Relaxed point defects in CoPt2 (I41/amd)

Each is one defect in a periodic cell, named by the atoms that it adds and removes. Nearby atoms may have rearranged, and its site needn't be the most stable one. Unless it was free, the lattice is the bulk crystal's, which may come from another functional.

One interstitial H atom (Co16HPt32, net moment 44.8 μB), relaxed in r2SCAN with the lattice free:
49
Lattice="1.9291 -1.9296 -11.5075 -9.6313 1.9298 11.5098 -11.5605 11.5748 23.0177" pbc="T T T"
Co -0.002 -0.966 -6.67
Pt -1.927 0.956 -2.902
Pt -3.85 0.96 -0.915
Co -5.774 0.958 0.895
Co -1.919 0.964 0.882
Pt -3.846 2.893 0.921
Pt -7.692 0.963 2.827
Pt -3.857 0.965 2.811
Pt -5.773 2.903 2.906
Co -5.685 1.026 4.759
Pt -7.707 2.893 4.83
Pt -3.838 2.901 4.823
Co -5.778 4.806 4.821
Pt -9.639 2.904 6.683
Pt -5.773 2.889 6.674
Co -7.7 4.805 6.683
Pt -7.705 2.902 8.622
Pt -7.705 6.743 8.619
Pt -9.635 4.82 8.667
Pt -5.774 4.811 8.672
Pt -9.633 2.89 10.593
Co -11.552 4.818 10.6
Co -7.703 4.824 10.592
Pt -9.633 6.748 10.595
Pt -9.627 4.818 12.432
Co -11.561 6.746 12.398
Co -7.705 6.753 12.405
Pt -9.628 8.68 12.433
Pt -13.471 6.748 14.333
Pt -9.634 6.742 14.321
Pt -11.552 4.811 14.426
Pt -11.563 8.686 14.41
Pt -9.678 8.619 16.302
Pt -13.473 8.682 16.332
Co -11.566 6.743 16.352
Co -13.469 6.747 18.168
Pt -15.361 8.619 18.224
Pt -11.565 8.677 18.192
Co -13.484 10.611 18.179
Pt -13.476 8.682 20.132
Pt -15.414 10.607 20.17
Pt -11.556 10.608 20.179
Pt -15.411 8.68 22.101
Co -17.336 10.603 22.099
Co -13.489 10.611 22.109
Pt -15.41 10.606 23.943
Pt -17.334 10.597 25.926
H -18.296 11.61 28.769
Co -19.352 12.607 29.757

One interstitial B atom (BCo36Pt72, net moment 101.1 μB), relaxed in r2SCAN with the lattice free:
109
Lattice="-11.5718 0 0 5.7859 5.7859 11.4988 0 23.1435 22.9976" pbc="T T T"
Pt -9.635 2.884 2.918
Pt -5.778 2.886 2.911
Pt -1.922 2.884 2.918
Pt -7.697 2.888 4.803
Pt -3.859 2.888 4.803
Pt 0.008 2.906 4.804
Co -9.629 4.82 4.827
Co -5.778 4.816 4.834
Co -1.928 4.82 4.827
Co 0.008 4.832 6.63
Co -7.697 4.821 6.65
Co -3.86 4.821 6.65
Pt -5.778 4.819 8.633
Pt -1.941 4.829 8.63
Pt 1.956 4.829 8.63
Pt -7.702 6.742 8.589
Pt -3.855 6.742 8.589
Pt 0.008 6.742 8.586
Pt -9.616 8.656 8.63
Pt -5.778 8.666 8.633
Pt -1.941 8.656 8.63
Pt -5.778 6.742 10.571
Pt -1.924 6.742 10.572
Pt 1.939 6.742 10.572
Co -7.7 8.661 10.573
Co -3.857 8.661 10.573
Co 0.008 8.652 10.585
Pt -9.614 10.583 10.587
Pt -5.778 10.593 10.576
Pt -1.943 10.583 10.587
Co -3.852 6.742 12.389
Co 0.008 6.742 12.384
Co 3.867 6.742 12.389
Pt -5.778 8.665 12.418
Pt -1.924 8.661 12.419
Pt 1.939 8.661 12.419
Co -7.7 10.593 12.395
Co -3.856 10.593 12.395
Co 0.008 10.59 12.383
Pt -5.778 10.6 14.303
Pt -1.92 10.599 14.304
Pt 1.935 10.599 14.304
Pt -7.707 12.528 14.419
Pt -3.85 12.528 14.419
Pt 0.008 12.528 14.407
Pt -5.778 12.528 16.305
Pt -1.915 12.528 16.304
Pt 1.93 12.528 16.304
Co -7.714 14.45 16.326
Co -3.843 14.45 16.326
Co 0.008 14.455 16.333
Pt -9.645 16.383 16.302
Pt -5.778 16.364 16.303
Pt -1.912 16.383 16.302
Pt -3.844 12.528 18.145
Pt 3.859 12.528 18.145
Co -5.778 14.439 18.129
Co -1.911 14.449 18.149
Co 1.926 14.449 18.149
Pt -7.724 16.363 18.134
Pt -3.833 16.363 18.134
Pt 0.008 16.383 18.15
Pt 0.008 12.528 18.15
Pt -5.778 16.274 20.09
Pt -1.906 16.366 20.092
Pt 1.921 16.366 20.092
Pt -7.818 18.314 20.13
B -5.778 18.314 20.11
Pt -3.739 18.314 20.13
Pt 0.008 18.314 20.136
Co -1.903 18.314 22.091
Co 1.918 18.314 22.091
Pt 0.008 20.249 22.075
Pt -7.729 20.26 22.086
Pt -3.828 20.26 22.086
Co -9.643 22.182 22.071
Co -5.778 22.19 22.084
Co -1.914 22.182 22.071
Co -5.778 18.314 22.208
Pt -3.829 18.314 23.918
Pt 0.008 18.314 23.915
Pt 3.844 18.314 23.918
Co -1.915 20.25 23.894
Co 1.93 20.25 23.894
Co -5.778 20.252 23.882
Pt -7.71 22.181 23.918
Pt -3.847 22.181 23.918
Pt 0.007 22.177 23.916
Pt -3.851 20.244 25.803
Pt 0.007 20.242 25.801
Pt 3.866 20.244 25.803
Pt -7.708 24.1 25.81
Pt -3.849 24.1 25.81
Pt 0.007 24.1 25.813
Pt -5.778 22.17 25.909
Pt -1.922 22.172 25.916
Pt 1.937 22.172 25.916
Co -5.778 24.1 27.836
Co -1.931 24.1 27.838
Co 1.946 24.1 27.838
Co 0.007 24.1 29.512
Co -3.869 24.1 29.636
Co 3.884 24.1 29.636
Pt -5.778 26.032 29.649
Pt -1.938 26.051 29.633
Pt 1.953 26.051 29.633
Pt -3.865 26.048 31.591
Pt 3.88 26.048 31.591
Pt 0.007 26.14 31.589

One interstitial C atom (CCo36Pt72, net moment 100.2 μB), relaxed in r2SCAN with the lattice free:
109
Lattice="-11.5369 0 0 5.7684 5.7884 11.5045 0 23.1536 23.0091" pbc="T T T"
Pt -9.604 2.892 2.912
Pt -5.769 2.892 2.919
Pt -1.933 2.892 2.912
Pt -7.677 2.892 4.837
Pt -3.86 2.892 4.837
Pt 0 2.892 4.847
Co -9.605 4.799 4.829
Co -5.769 4.831 4.835
Co -1.932 4.799 4.829
Co -7.681 4.829 6.654
Co -3.856 4.829 6.654
Co 0 4.797 6.686
Pt -9.584 6.719 6.683
Pt -1.953 6.719 6.683
Pt 0 6.738 8.589
Pt -7.684 6.752 8.589
Pt -3.853 6.752 8.589
Pt -5.769 4.823 8.666
Pt -1.931 4.819 8.67
Pt 1.931 4.819 8.67
Pt -9.614 8.681 8.652
Pt -5.769 8.681 8.674
Pt -1.923 8.681 8.652
Pt -5.769 6.758 10.584
Pt -1.928 6.763 10.575
Pt 1.928 6.763 10.575
Co -7.685 8.681 10.595
Co -3.852 8.681 10.595
Co 0 8.681 10.561
Pt -9.609 10.599 10.575
Pt -5.769 10.603 10.584
Pt -1.928 10.599 10.575
Co -3.835 6.757 12.398
Co 0 6.753 12.379
Co 3.835 6.757 12.398
Pt -5.769 8.681 12.428
Pt -1.91 8.681 12.422
Pt 1.91 8.681 12.422
Co -7.702 10.604 12.398
Co -3.835 10.604 12.398
Co 0 10.609 12.379
Pt -5.769 10.592 14.334
Pt -1.914 10.603 14.334
Pt 1.914 10.603 14.334
Pt -7.711 12.509 14.38
Pt -3.826 12.509 14.38
Pt 0 12.539 14.411
Pt -5.769 12.419 16.336
Pt -1.916 12.542 16.329
Pt 1.915 12.542 16.329
Co -7.737 14.469 16.334
C -5.769 14.469 16.339
Co -3.8 14.469 16.334
Co 0 14.469 16.308
Pt -9.621 16.397 16.329
Pt -1.916 16.397 16.329
Co -1.931 14.469 18.144
Co 1.931 14.469 18.144
Pt 0 12.556 18.176
Co -5.769 14.469 18.24
Pt -7.721 16.431 18.188
Pt -3.816 16.431 18.188
Pt 0 16.382 18.176
Pt -5.768 16.412 20.094
Pt -1.916 16.398 20.093
Pt 1.916 16.398 20.093
Pt -7.699 18.331 20.175
Pt -3.838 18.331 20.175
Pt 0 18.327 20.17
Co -5.768 18.328 22.073
Co -1.921 18.333 22.085
Co 1.921 18.333 22.085
Pt -7.686 20.258 22.091
Pt -3.851 20.258 22.091
Pt 0 20.258 22.097
Co -9.616 22.183 22.085
Co -5.768 22.187 22.073
Co -1.921 22.183 22.085
Pt -3.859 18.317 23.92
Pt 0 18.314 23.925
Pt 3.859 18.317 23.92
Co -5.768 20.258 23.893
Co -1.936 20.258 23.894
Co 1.936 20.258 23.894
Pt -7.678 22.198 23.92
Pt -3.859 22.198 23.92
Pt 0 22.201 23.925
Pt -3.834 20.258 25.823
Pt 0 20.258 25.792
Pt 3.833 20.258 25.823
Pt -7.683 24.124 25.838
Pt -3.854 24.124 25.838
Pt 0 24.135 25.838
Pt -5.768 22.188 25.916
Pt -1.943 22.218 25.884
Pt 1.942 22.218 25.884
Pt 0 22.308 27.841
Co -5.768 24.108 27.844
Co -1.932 24.14 27.838
Co 1.932 24.14 27.838
Co -3.856 24.11 29.663
Co 0 24.142 29.695
Co 3.856 24.11 29.663
Pt -5.768 26.046 29.692
Pt -1.937 26.046 29.694
Pt 1.936 26.046 29.694
Pt -3.852 26.046 31.607
Pt 0 26.046 31.605
Pt 3.852 26.046 31.607

One interstitial N atom (Co36NPt72, net moment 99.6 μB), relaxed in r2SCAN with the lattice free:
109
Lattice="-11.5581 0 0 5.779 -5.779 11.5276 23.1162 0.0037 23.0571" pbc="T T T"
Pt -5.811 -0.959 2.947
Pt -1.925 -0.97 2.94
Pt 1.924 -0.972 2.924
Pt -3.856 -0.962 4.842
Pt -0.003 -0.963 4.836
Pt 3.83 -0.958 4.845
Co -7.706 -2.876 6.66
Co -3.851 -2.894 6.667
Co -0.007 -2.893 6.676
Pt -5.783 -0.962 6.682
Pt -1.933 -0.968 6.682
Pt 1.911 -0.982 6.685
Pt -3.856 -0.976 8.596
Pt -0.012 -0.983 8.611
Pt 3.847 -0.98 8.594
Pt -1.924 -2.894 8.676
Pt 1.919 -2.9 8.677
Pt 5.779 -2.889 8.67
Pt -1.946 -4.816 10.597
Pt 1.923 -4.808 10.605
Pt 5.817 -4.79 10.59
Co -0.004 -2.898 10.605
Co 3.861 -2.889 10.599
Co 7.705 -2.894 10.608
Pt 1.927 -0.971 10.596
Pt 5.782 -0.974 10.597
Pt 9.624 -0.97 10.601
Co -3.86 -4.816 12.435
Co -0.031 -4.791 12.438
Co 3.874 -4.782 12.442
Co -0.004 -0.965 12.447
Co 7.705 -0.969 12.444
Pt -1.934 -2.893 12.451
Pt 1.927 -2.892 12.456
Pt 5.782 -2.889 12.455
Co 3.861 -0.974 12.453
Pt -1.933 -4.814 14.369
Pt 1.903 -4.79 14.408
Pt 5.773 -4.817 14.364
Pt 11.546 -2.879 14.441
Pt 1.919 -0.963 14.375
Pt 5.779 -0.974 14.382
Pt 9.635 -0.969 14.376
Pt 3.847 -2.882 14.458
Pt 7.702 -2.887 14.456
Co 3.842 -4.82 16.387
Co 7.7 -4.816 16.386
Co 11.549 -4.814 16.383
Pt 5.775 -2.901 16.37
Pt 9.625 -2.895 16.37
Pt 13.469 -2.881 16.367
Co 7.707 -0.969 16.385
Co 11.551 -0.97 16.376
Co 15.411 -0.986 16.392
Co 1.921 -4.826 18.193
Co 5.77 -4.828 18.197
Co 9.621 -4.822 18.192
Pt 3.83 -2.905 18.207
Pt 7.702 -2.901 18.21
Pt 11.555 -2.9 18.216
Co 5.776 -0.973 18.214
Co 9.627 -0.97 18.202
Co 13.487 -0.968 18.197
Pt 5.747 -2.904 20.105
Pt 9.633 -2.893 20.112
Pt 13.482 -2.891 20.128
Pt 7.682 -4.852 20.171
Pt 11.552 -4.825 20.216
Pt 15.404 -4.827 20.21
Pt 11.582 -0.959 20.18
Pt 15.408 -0.966 20.197
Pt 19.24 -0.958 20.178
Pt 7.582 -2.973 22.028
Co 9.759 -0.825 22.01
Co 9.653 -4.859 22.137
Co 17.306 -4.851 22.142
Co 13.477 -4.826 22.144
Pt 11.594 -2.911 22.131
Pt 15.4 -2.898 22.13
Co 13.483 -0.968 22.117
Co 17.292 -0.919 22.107
N 20.409 -1.93 23.055
Pt 11.596 -4.852 23.989
Pt 7.702 -4.834 23.975
Pt 15.391 -4.826 23.982
Co 13.483 -2.891 23.992
Co 17.292 -2.941 24.002
Pt 15.4 -0.962 23.979
Pt 11.594 -0.948 23.978
Co 9.759 -3.034 24.099
Pt 19.14 -0.886 24.081
Pt 11.582 -2.9 25.929
Pt 15.408 -2.893 25.912
Pt 19.24 -2.901 25.931
Pt 13.49 -4.833 25.992
Pt 17.331 -4.824 25.976
Pt 21.194 -4.832 26.002
Pt 15.409 -4.82 27.9
Pt 19.267 -4.827 27.899
Pt 23.119 -4.829 27.902
Co 17.334 -2.886 27.896
Co 21.185 -2.889 27.907
Co 25.045 -2.891 27.912
Pt 13.488 -4.811 29.738
Pt 17.34 -4.809 29.734
Pt 21.188 -4.819 29.737
Pt 15.415 -4.806 31.634
Pt 19.269 -4.806 31.644
Pt 23.11 -4.815 31.661

One interstitial S atom (Co36Pt72S, net moment 100.1 μB), relaxed in r2SCAN with the lattice free:
109
Lattice="-11.5327 0 0 5.7664 5.8079 11.5521 0 23.2316 23.1041" pbc="T T T"
Pt -5.759 2.882 2.909
Pt -7.663 2.928 4.827
Pt -3.856 2.928 4.827
Pt 0.007 3.243 4.831
Co -5.759 4.822 4.853
Co -7.659 4.828 6.692
Co -3.859 4.828 6.692
Co 0.007 4.894 6.763
Pt -7.678 6.768 8.63
Pt -3.84 6.768 8.63
Pt 0.007 6.768 8.644
Pt -5.759 4.833 8.671
Pt -1.927 4.838 8.696
Pt 1.941 4.838 8.696
Pt -9.591 8.698 8.696
Pt -5.759 8.703 8.671
Pt -1.927 8.698 8.696
Pt -5.759 6.768 10.606
Pt -1.905 6.768 10.62
Pt 1.92 6.768 10.62
Co -7.69 8.697 10.601
Co -3.828 8.697 10.601
Co 0.007 8.703 10.633
Pt -9.601 10.638 10.626
Pt -5.759 10.646 10.59
Pt -1.917 10.638 10.626
Co -3.821 6.768 12.4
Co 0.007 6.768 12.422
Co 3.835 6.768 12.4
Pt -5.759 8.733 12.42
Co -7.684 10.643 12.425
Co -3.834 10.643 12.425
Co 0.007 10.63 12.448
Pt -1.912 8.704 12.466
Pt 1.927 8.704 12.466
Pt -5.759 10.688 14.296
Pt -3.835 8.738 14.449
Pt 3.85 8.738 14.449
Pt -1.9 10.645 14.368
Pt 1.915 10.645 14.368
Pt -7.696 12.576 14.472
Pt -3.822 12.576 14.472
Pt 0.007 12.576 14.473
Co -3.771 10.693 16.405
Co 3.785 10.693 16.405
Pt -5.759 12.576 16.39
Pt -1.894 12.576 16.392
Pt 1.908 12.576 16.392
Co -7.748 14.459 16.405
Co -3.771 14.459 16.405
Co 0.007 14.521 16.405
Pt -5.759 16.101 16.383
Pt -9.622 16.416 16.379
Pt -1.896 16.416 16.379
Pt 0.007 12.576 18.25
Co -1.893 14.515 18.244
Co 1.907 14.515 18.244
Pt 0.007 16.456 18.242
Pt -3.827 12.576 18.252
Pt 3.841 12.576 18.252
Co -5.759 14.449 18.315
Pt -7.698 16.413 18.256
Pt -3.821 16.413 18.256
Co -5.759 18.384 18.576
Pt -5.759 16.41 20.206
Pt -1.911 16.445 20.179
Pt 1.926 16.445 20.179
Pt 0.007 18.384 20.237
Pt -7.715 18.384 20.277
Pt -3.803 18.384 20.277
Pt 0.007 20.313 22.142
Co -5.759 18.384 22.177
Co -1.918 18.384 22.176
Co 1.932 18.384 22.176
Pt -7.684 20.322 22.178
Pt -3.835 20.322 22.178
Co -9.594 22.262 22.153
Co -5.759 22.256 22.185
Co -1.924 22.262 22.153
Pt -3.845 18.384 24.016
Pt 0.007 18.384 23.971
Pt 3.859 18.384 24.016
Co -5.759 20.329 24
Co -1.918 20.317 23.977
Co 1.932 20.317 23.977
Pt 0.007 22.226 23.972
Pt -7.679 22.255 24.019
Pt -3.84 22.255 24.019
Pt 0.007 20.271 25.848
Pt 0.007 24.191 25.754
Pt -3.851 20.314 25.92
Pt 3.866 20.314 25.92
Pt -7.708 24.191 25.915
Pt -3.81 24.191 25.915
Pt -1.917 22.221 26.001
Pt 1.931 22.221 26.001
Pt -5.759 22.27 26.014
Co -5.759 24.191 27.951
Co -2.165 24.191 27.968
S 0.007 24.191 28.039
Co 2.179 24.191 27.968
Co -3.866 24.191 29.811
Co 3.88 24.191 29.811
Pt -5.759 26.119 29.794
Pt -1.931 26.162 29.808
Pt 1.946 26.162 29.808
Pt -3.841 26.13 31.731
Pt 3.855 26.13 31.731
Pt 0.007 26.165 31.758

One interstitial He atom (Co36HePt72, net moment 101.7 μB), relaxed in r2SCAN with the lattice free:
109
Lattice="-11.5334 0 0 5.7667 5.7962 11.5167 0 23.1846 23.0335" pbc="T T T"
Pt -9.607 2.901 2.886
Pt -5.771 2.901 2.886
Pt -7.689 2.878 4.813
Pt -3.815 2.864 4.8
Pt -0.029 2.864 4.8
Co -9.614 4.809 4.807
Co -5.764 4.809 4.807
Co -7.689 4.826 6.623
Co -3.872 4.847 6.63
Co 0.027 4.847 6.63
Pt -7.689 6.754 8.546
Pt -3.847 6.754 8.563
Pt 0.003 6.754 8.563
Pt -5.77 4.827 8.658
Pt 1.925 4.827 8.658
Pt -1.922 4.86 8.734
Pt -1.922 8.648 8.734
Pt -9.608 8.68 8.658
Pt -5.77 8.68 8.658
Pt -5.772 6.754 10.559
Pt -1.922 6.754 10.61
Pt 1.927 6.754 10.559
Co -7.689 8.688 10.57
Co -3.841 8.692 10.591
Co -0.004 8.692 10.591
Pt -9.607 10.618 10.556
Pt -5.771 10.618 10.556
Co -3.841 6.754 12.395
Co -0.003 6.754 12.395
Co 3.844 6.754 12.415
Pt -5.754 8.69 12.389
Pt -1.922 8.706 12.416
Pt 1.91 8.69 12.389
Co -7.689 10.629 12.392
Co -3.846 10.63 12.406
Co 0.002 10.63 12.406
Pt 3.844 8.768 14.314
Pt -5.745 10.624 14.34
Pt 1.901 10.624 14.34
Pt -1.922 10.622 14.351
Pt -7.689 12.55 14.374
Pt -3.838 12.55 14.387
Pt -0.006 12.55 14.387
Co 3.844 10.639 16.273
Pt -5.768 12.55 16.315
Pt -1.922 12.55 16.323
Pt 1.924 12.55 16.315
Co -7.689 14.461 16.273
Co -3.847 14.495 16.324
Co 0.002 14.495 16.324
Pt -1.922 16.425 16.33
Co -5.74 14.457 18.147
Co -1.922 14.477 18.14
Co 1.895 14.457 18.147
Pt -3.844 12.55 18.164
Pt -0.001 12.55 18.164
Pt 3.844 12.55 18.17
Pt -7.689 16.15 18.209
Pt -3.85 16.4 18.171
Pt 0.006 16.4 18.171
Pt -5.766 16.401 20.089
Pt -1.922 16.411 20.073
Pt 1.921 16.401 20.089
Pt -7.689 18.346 20.089
Pt -3.84 18.346 20.182
Pt -0.005 18.346 20.182
Pt 3.844 16.436 22.074
Co -5.773 18.346 22.091
Co -1.922 18.346 22.12
Co 1.928 18.346 22.091
Pt -7.689 20.256 22.074
Pt -3.84 20.278 22.073
Pt -0.004 20.278 22.073
Co -9.608 22.204 22.107
Co -5.77 22.204 22.107
Co -1.922 22.208 22.087
Pt -3.852 18.346 23.915
Pt 0.007 18.346 23.915
Pt 3.844 18.346 23.925
Co -5.765 20.266 23.923
Co -1.922 20.267 23.908
Co 1.92 20.266 23.923
Pt -7.689 22.19 23.933
Pt -3.857 22.205 23.906
Pt 0.012 22.205 23.906
Pt -1.922 22.128 25.831
Pt -7.689 24.142 25.841
Pt -3.911 24.142 25.774
Pt 0.066 24.142 25.774
Pt -3.866 20.272 25.857
Pt 0.021 20.272 25.857
Pt 3.844 20.274 25.868
Pt -5.771 22.198 25.92
Pt 1.926 22.198 25.92
He -1.922 24.142 27.105
Pt -3.815 22.236 27.833
Pt -0.029 22.236 27.833
Co -5.764 24.142 27.839
Co 1.92 24.142 27.839
Co -1.922 24.142 28.721
Co -4.008 24.142 29.737
Co 0.164 24.142 29.737
Co 3.844 24.142 29.67
Pt -5.761 26.088 29.687
Pt 1.916 26.088 29.687
Pt -1.922 26.338 29.725
Pt -3.845 26.087 31.605
Pt 0.001 26.087 31.605
Pt 3.844 26.077 31.589

One interstitial O atom (Co36OPt72, net moment 101.3 μB), relaxed in r2SCAN with the lattice free:
109
Lattice="-11.5534 0 -0.0072 -5.7694 5.7783 11.5511 0.0146 23.1133 23.1095" pbc="T T T"
Pt -9.63 2.887 2.906
Pt -5.78 2.887 2.914
Pt -1.936 2.898 2.92
Pt -11.558 2.89 4.839
Pt -7.696 2.908 4.841
Pt -3.852 2.898 4.845
Co -9.614 4.806 4.838
Co -5.763 4.811 4.845
Co -1.934 4.815 4.858
Co -11.563 4.806 6.699
Co -7.689 4.815 6.686
Co -3.86 4.811 6.699
Pt -9.606 6.683 6.698
Pt -1.959 6.682 6.709
Pt -11.549 6.713 8.65
Pt -7.694 6.746 8.612
Pt -3.852 6.737 8.639
Pt -13.48 4.805 8.718
Pt -9.625 4.809 8.713
Pt -5.761 4.817 8.705
Pt -9.615 8.676 8.71
Pt -5.751 8.669 8.713
Pt -1.935 8.662 8.739
Pt -13.481 6.734 10.628
Pt -9.622 6.75 10.616
Pt -5.782 6.74 10.622
Co -11.539 8.675 10.627
Co -7.695 8.676 10.646
Co -3.864 8.665 10.647
Pt -9.615 10.594 10.627
Pt -5.75 10.614 10.627
Pt -1.925 10.588 10.627
Co -7.709 6.752 12.448
Co -15.407 6.743 12.462
Co -11.547 6.748 12.468
Pt -13.47 8.665 12.462
Pt -9.623 8.676 12.471
Pt -5.778 8.686 12.457
Co -11.543 10.592 12.453
Co -7.688 10.598 12.454
Co -3.839 10.586 12.458
Pt -13.466 10.584 14.37
Pt -9.631 10.595 14.391
Pt -5.767 10.587 14.382
Pt -3.844 12.491 14.445
Pt -11.541 12.515 14.456
Pt -7.699 12.524 14.483
Co -3.652 14.28 16.25
Pt -13.433 12.461 16.387
Pt -9.626 12.517 16.392
Pt -5.786 12.462 16.398
Co -11.552 14.437 16.385
Co -7.73 14.426 16.401
Pt -9.625 16.363 16.39
Pt -1.908 16.37 16.413
O -4.804 15.232 17.327
Co -13.432 14.426 18.246
Pt -7.7 16.37 18.241
Pt -11.536 12.517 18.255
Co -9.61 14.437 18.262
Pt -11.537 16.363 18.256
Co -5.956 14.28 18.403
Pt -3.713 16.545 18.391
Pt -13.416 16.398 20.234
Pt -9.606 16.377 20.177
Pt -5.761 16.401 20.197
Pt -11.515 18.313 20.244
Pt -7.693 18.301 20.25
Pt -3.819 18.34 20.305
Co -13.453 18.308 22.199
Co -9.615 18.305 22.178
Co -5.754 18.3 22.185
Pt -11.539 20.232 22.176
Pt -7.692 20.222 22.184
Pt -3.83 20.243 22.196
Co -9.619 22.148 22.193
Co -5.77 22.143 22.196
Co -1.92 22.155 22.199
Pt -15.38 18.297 24.024
Pt -11.54 18.307 24.03
Pt -7.681 18.291 24.018
Co -13.466 20.233 24
Co -9.623 20.232 24.02
Co -5.744 20.222 24.006
Pt -7.683 22.145 24.026
Pt -11.547 22.15 24.019
Pt -3.858 22.171 24.027
Pt -15.411 20.226 25.933
Pt -11.547 20.233 25.936
Pt -7.673 20.219 25.914
Pt -11.559 24.118 25.9
Pt -13.516 22.176 25.964
Pt -9.617 22.179 26.008
Pt -5.772 22.155 26.028
Pt -7.685 24.079 25.954
Pt -3.863 24.091 25.961
Pt -11.664 22.324 27.814
Co -9.585 24.1 27.929
Co -13.515 24.111 27.953
Co -5.778 24.078 27.959
Co -15.369 24.078 29.797
Co -11.563 24.1 29.827
Co -7.632 24.111 29.803
Pt -13.466 26.022 29.805
Pt -9.604 26.003 29.808
Pt -5.756 26.011 29.809
Pt -15.382 26.001 31.733
Pt -11.532 26 31.74
Pt -7.673 26.011 31.734

One interstitial F atom (Co36FPt72, net moment 102 μB), relaxed in r2SCAN with the lattice free:
109
Lattice="0 11.4921 0.0009 5.8157 -5.7451 11.5598 23.2627 0.0019 23.1206" pbc="T T T"
Pt 1.921 -0.961 2.886
Pt 1.912 2.855 2.922
Pt 1.908 6.717 2.934
Pt 3.846 2.871 4.836
Pt 3.845 6.701 4.84
Pt 3.858 10.532 4.791
Pt 5.8 10.53 6.618
Co 3.873 0.956 6.653
Pt 5.8 2.881 6.665
Co 3.861 4.786 6.695
Pt 5.8 6.692 6.668
Co 3.871 8.616 6.656
Pt 7.688 10.529 8.513
Pt 7.739 2.874 8.595
Pt 7.743 6.702 8.597
Pt 5.8 0.964 8.656
Pt 5.8 4.789 8.666
Pt 5.8 8.605 8.659
Co 7.7 -2.932 10.614
Pt 5.8 -0.96 10.59
Pt 9.3 -0.954 10.598
Co 7.692 1.014 10.611
Pt 5.8 2.887 10.589
Pt 9.649 2.866 10.603
Co 7.768 4.782 10.614
Pt 5.8 6.686 10.592
Pt 9.657 6.701 10.603
Co 7.664 -0.961 12.525
Pt 9.627 0.946 12.467
Co 7.727 2.892 12.461
Co 11.616 2.862 12.475
Pt 9.691 4.784 12.455
Co 7.733 6.68 12.459
Co 11.616 6.696 12.481
Pt 9.649 8.631 12.462
Co 11.616 -0.955 12.87
Pt 9.627 -0.958 14.426
Pt 9.673 2.871 14.383
Pt 13.559 2.871 14.383
Pt 9.672 6.701 14.381
Pt 13.559 6.701 14.381
Pt 13.604 10.534 14.427
Pt 11.616 -2.917 14.514
Pt 11.616 0.999 14.512
Pt 11.616 4.787 14.46
Co 11.616 -4.785 16.402
Pt 13.57 -2.874 16.396
Co 11.616 -0.958 16.413
Co 15.493 -0.96 16.427
Pt 13.571 0.956 16.4
Co 11.616 2.865 16.401
Co 15.491 2.863 16.391
Pt 13.558 4.787 16.351
Co 15.492 6.711 16.385
Pt 15.502 0.966 18.249
Co 13.544 2.871 18.216
Co 17.431 2.865 18.204
Pt 15.47 4.786 18.179
Co 13.543 6.703 18.214
Co 17.431 6.711 18.198
Pt 15.501 8.61 18.244
Co 17.431 10.53 18.249
Co 13.554 -0.959 18.255
Pt 17.431 4.799 19.961
Pt 15.499 -0.961 20.24
Pt 19.364 -0.961 20.24
Pt 17.431 0.978 20.162
Pt 15.481 6.671 20.237
Pt 19.382 6.671 20.237
Pt 17.431 8.588 20.154
Pt 15.499 2.906 20.253
Pt 19.364 2.906 20.253
Co 17.431 -4.588 22.186
Co 17.431 -0.967 22.195
Co 21.279 -0.963 22.173
Pt 19.39 0.956 22.163
Co 17.431 2.718 22.174
Co 21.347 2.815 22.174
Pt 19.747 4.793 22.159
Co 21.355 6.761 22.171
Pt 19.398 8.613 22.164
F 17.431 4.816 22.515
Pt 19.356 -0.961 24.015
Co 21.314 0.935 24.018
Pt 19.398 2.886 24.022
Pt 23.247 2.864 24.018
Pt 19.42 6.693 24.028
Pt 23.247 6.711 24.022
Co 21.32 8.639 24.022
Pt 23.247 10.533 24.008
Co 21.382 4.786 24.086
Pt 23.247 0.954 25.936
Pt 23.247 8.621 25.94
Pt 21.31 -0.959 26.007
Pt 21.319 2.857 26.043
Pt 23.247 4.787 25.958
Pt 21.323 -4.774 26.053
Pt 23.247 -0.958 27.919
Co 25.186 0.966 27.945
Pt 23.247 -4.802 27.96
Co 25.187 -2.882 27.951
Pt 23.247 2.884 27.954
Co 25.185 4.787 27.988
Pt 25.208 -0.959 29.739
Pt 25.177 2.865 29.804
Pt 25.176 6.713 29.809
Pt 27.175 -0.961 31.632
Pt 27.124 2.876 31.715
Pt 27.12 6.704 31.718
